Cubic MnZn12 from first principles

This crystal was derived from CrAl12 (Im-3; itself a constructed crystal) by replacing Al by Zn, then replacing Cr by Mn.

How was it computed?
Our DFT code relaxed the cell in r2SCAN, with our DFT code's soft PAW datasets, plane waves to 500 eV, Gaussian smearing of 0.1 eV. That geometry also served for the hybrid HSE06 (our DFT code).

Computing times, on virtual CPUs of a shared AMD EPYC server
Method | k-points | One run
r2SCAN (our DFT code) | 6×6×6 | 78 s on 1 CPU
r2SCAN (VASP) | 6×6×6 | not given
mBEEF (VASP) | 6×6×6 | not given
r2SCAN+rVV10 (our DFT code) | 6×6×6 | 50 s on 1 CPU
HSE06 (our DFT code) | 6×6×6 | 65 s on 16 CPUs
HSE12s (our DFT code) | 6×6×6 | 1.9 min on 16 CPUs
PBEsol+DMFT (w2dynamics) | 8×8×8 | not given
One run is the wall time to compute the 13-atom cell from scratch, at fixed geometry with those k-points, plus any analysis of its bands, orbitals and charges, which differs between methods. DMFT's k-points and times are for primitive cells, which can have fewer atoms, and one run covers its bands and all the iterations of its loop.

r2SCAN tends to overstate a metal's moments. The formation energy's elemental references include antiferromagnetic fcc Mn. HSE06 tends to make a metal's bands too wide and its moments too large, so a GGA is often nearer to measurement. Bulk MnZn12 was computed with parallel spins. At its relaxed geometry under PBEsol, the lower of two antiparallel starts ends about 25 meV per magnetic atom higher, and no other order was tried. That test may not hold for r2SCAN, which finds much larger moments.

Where are the atoms?
The crystal is cubic (Im-3). Its primitive cell in fractional coordinates:
a, b, c = 6.307, 6.307, 6.307 Å; α, β, γ = 109.47°, 109.47°, 109.47°
Zn 0.1888 0.6907 0.8795
Zn 0.8112 0.3093 0.1205
Zn 0.8112 0.6907 0.502
Zn 0.1888 0.3093 0.498
Zn 0.3093 0.1205 0.8112
Zn 0.6907 0.8795 0.1888
Zn 0.3093 0.498 0.1888
Zn 0.6907 0.502 0.8112
Zn 0.498 0.1888 0.3093
Zn 0.502 0.8112 0.6907
Zn 0.1205 0.8112 0.3093
Zn 0.8795 0.1888 0.6907
Mn 0 0 0

What is known of its stability?
At 0 K, PBEsol in our DFT code finds no imaginary vibration at the zone centre. In r2SCAN it is unstable against its elements.

What does the calculation predict?
Property | Method and value
Formation energy (eV/atom) | r2SCAN gives 0.057
Spin moment per atom (μB) | r2SCAN gives 0.27, HSE06 gives 0.29
Volume per atom (Å³) | r2SCAN gives 14.86

It has no band gap in r2SCAN, and the states at the Fermi level are mainly Zn p, Zn s and Mn d. It has none in HSE06 or HSE12s either. Dynamical mean-field theory (PBEsol+DMFT in w2dynamics; U = 6 eV and J = 0.76 eV on Mn d) describes the paramagnet at 600 K. Such results depend on U and J. The paramagnet is a bad metal, in which d electrons of Mn scatter too strongly to form quasiparticles, so it has no mass enhancement. It has unscreened d moments of up to 2.5 μB.